Relaxed crystal structures

Mn4Ir7Ge6 (Im-3m), relaxed in r2SCAN:
{"group": "Im-3m", "cell": {"a": 8.04}, "sites": [["Mn", "8c", 0.25, 0.25, 0.25], ["Ir", "12d", 0.25, 0, 0.5], ["Ir", "2a", 0, 0, 0], ["Ge", "12e", 0.3068, 0, 0]]}

Mn2Ir3Ga (P4/mmm), relaxed in r2SCAN:
{"group": "P4/mmm", "cell": {"a": 3.051, "c": 8.978}, "sites": [["Ga", "1a", 0, 0, 0], ["Ir", "2h", 0.5, 0.5, 0.1626], ["Mn", "2g", 0, 0, 0.3345], ["Ir", "1d", 0.5, 0.5, 0.5]]}

MnIr2Cu (P4/nmm), relaxed in r2SCAN:
{"group": "P4/nmm", "origin": 2, "cell": {"a": 2.712, "c": 14.354}, "sites": [["Cu", "2c", 0.25, 0.25, 0.0552], ["Ir", "2c", 0.25, 0.25, 0.8192], ["Mn", "2c", 0.25, 0.25, 0.3035], ["Ir", "2c", 0.25, 0.25, 0.5669]]}

Mn2Ir3Ge2 (I4/mmm), relaxed in r2SCAN:
{"group": "I4/mmm", "cell": {"a": 2.858, "c": 25.717}, "sites": [["Ir", "2a", 0, 0, 0], ["Mn", "4e", 0, 0, 0.4335], ["Ir", "4e", 0, 0, 0.1352], ["Ge", "4e", 0, 0, 0.3013]]}

Mn2Ir3Ga2 (Immm), relaxed in r2SCAN:
{"group": "Immm", "cell": {"a": 2.874, "b": 3.584, "c": 19.041}, "sites": [["Mn", "4i", 0, 0, 0.4301], ["Ir", "2a", 0, 0, 0], ["Ir", "4i", 0, 0, 0.1486], ["Ga", "4i", 0, 0, 0.2896]]}

Ir2Ga3 (Immm), no spin, relaxed in r2SCAN:
{"group": "Immm", "cell": {"a": 2.948, "b": 3.514, "c": 13.7}, "sites": [["Ga", "2a", 0, 0, 0], ["Ir", "4i", 0, 0, 0.3938], ["Ga", "4i", 0, 0, 0.1972]]}

Mn2Ir3Ge2 (Immm), relaxed in r2SCAN:
{"group": "Immm", "cell": {"a": 2.916, "b": 3.635, "c": 18.896}, "sites": [["Mn", "4i", 0, 0, 0.4323], ["Ir", "2a", 0, 0, 0], ["Ir", "4i", 0, 0, 0.1508], ["Ge", "4i", 0, 0, 0.293]]}

Mn4Ir6Ga3 (I4/mmm), relaxed in r2SCAN:
{"group": "I4/mmm", "cell": {"a": 3.103, "c": 38.029}, "sites": [["Mn", "4e", 0, 0, 0.0776], ["Mn", "4e", 0, 0, 0.1544], ["Ir", "4e", 0, 0, 0.3031], ["Ir", "4e", 0, 0, 0.3835], ["Ir", "4e", 0, 0, 0.4621], ["Ga", "2a", 0, 0, 0], ["Ga", "4e", 0, 0, 0.2298]]}

MnIr2Pd (P4/nmm), relaxed in r2SCAN:
{"group": "P4/nmm", "origin": 2, "cell": {"a": 2.739, "c": 15.237}, "sites": [["Pd", "2c", 0.25, 0.25, 0.0673], ["Mn", "2c", 0.25, 0.25, 0.8097], ["Ir", "2c", 0.25, 0.25, 0.3129], ["Ir", "2c", 0.25, 0.25, 0.5625]]}

Mn4Ir5Pd3 (P4mm), relaxed in r2SCAN:
{"group": "P4mm", "cell": {"a": 2.754, "c": 22.568}, "sites": [["Pd", "1a", 0, 0, 0], ["Mn", "1b", 0.5, 0.5, 0.0824], ["Ir", "1a", 0, 0, 0.1649], ["Ir", "1b", 0.5, 0.5, 0.2486], ["Ir", "1a", 0, 0, 0.3327], ["Ir", "1b", 0.5, 0.5, 0.4163], ["Mn", "1a", 0, 0, 0.4985], ["Pd", "1b", 0.5, 0.5, 0.5824], ["Mn", "1a", 0, 0, 0.667], ["Ir", "1b", 0.5, 0.5, 0.7472], ["Mn", "1a", 0, 0, 0.8271], ["Pd", "1b", 0.5, 0.5, 0.9097]]}
